Relaxed crystal structures

MgZr3N4 (Pm-3m), relaxed in r2SCAN:
{"group": "Pm-3m", "cell": {"a": 4.538}, "sites": [["Mg", "1a", 0, 0, 0], ["Zr", "3c", 0, 0.5, 0.5], ["N", "1b", 0.5, 0.5, 0.5], ["N", "3d", 0.5, 0, 0]]}

Zr2B2N (R-3m), relaxed in r2SCAN:
{"group": "R-3m", "cell": {"a": 3.18, "c": 18.891}, "sites": [["Zr", "6c", 0, 0, 0.4068], ["B", "6c", 0, 0, 0.1692], ["N", "3a", 0, 0, 0]]}

Zr2B2N (P-6m2), relaxed in r2SCAN:
{"group": "P-6m2", "cell": {"a": 3.177, "c": 12.578}, "sites": [["Zr", "1a", 0, 0, 0], ["Zr", "2g", 0, 0, 0.2814], ["Zr", "1f", "2/3", "1/3", 0.5], ["B", "2h", "1/3", "2/3", 0.1398], ["B", "2i", "2/3", "1/3", 0.1424], ["N", "2h", "1/3", "2/3", 0.3913]]}

Zr2BeBN (R3m), relaxed in PBEsol:
{"group": "R3m", "cell": {"a": 3.305, "c": 18.172}, "sites": [["Zr", "3a", 0, 0, 0.4031], ["Zr", "3a", 0, 0, 0.5961], ["Be", "3a", 0, 0, 0.8315], ["B", "3a", 0, 0, 0.1689], ["N", "3a", 0, 0, -0.0013]]}

Zr2BeBN (R3m), relaxed in r2SCAN:
{"group": "R3m", "cell": {"a": 3.323, "c": 18.392}, "sites": [["Zr", "3a", 0, 0, 0.4031], ["Zr", "3a", 0, 0, 0.595], ["Be", "3a", 0, 0, 0.8304], ["B", "3a", 0, 0, 0.1692], ["N", "3a", 0, 0, -0.0021]]}

Zr4BeB3N2 (R3m), relaxed in r2SCAN:
{"group": "R3m", "cell": {"a": 3.25, "c": 37.314}, "sites": [["Zr", "3a", 0, 0, 0.7035], ["Zr", "3a", 0, 0, 0.798], ["Zr", "3a", 0, 0, 0.2032], ["Zr", "3a", 0, 0, 0.2982], ["Be", "3a", 0, 0, 0.9164], ["B", "3a", 0, 0, 0.586], ["B", "3a", 0, 0, 0.0856], ["B", "3a", 0, 0, 0.4158], ["N", "3a", 0, 0, 0.001], ["N", "3a", 0, 0, 0.5003]]}

Zr2BeBN (P63/mmc), relaxed in r2SCAN:
{"group": "P6_3/mmc", "cell": {"a": 3.326, "c": 12.209}, "sites": [["Zr", "4f", "1/3", "2/3", 0.1054], ["Be", "2b", 0, 0, 0.25], ["B", "2d", "1/3", "2/3", 0.75], ["N", "2a", 0, 0, 0]]}

Zr2BeBN (P-6m2), relaxed in r2SCAN:
{"group": "P-6m2", "cell": {"a": 3.288, "c": 6.408}, "sites": [["Zr", "2h", "1/3", "2/3", 0.2274], ["Be", "1b", 0, 0, 0.5], ["B", "1f", "2/3", "1/3", 0.5], ["N", "1a", 0, 0, 0]]}

Zr2BeBN (R-3m), relaxed in r2SCAN:
{"group": "R-3m", "cell": {"a": 3.322, "c": 36.805}, "sites": [["Zr", "6c", 0, 0, 0.298], ["Zr", "6c", 0, 0, 0.2021], ["Be", "6c", 0, 0, 0.0841], ["B", "6c", 0, 0, 0.4148], ["N", "3a", 0, 0, 0], ["N", "3b", 0, 0, 0.5]]}
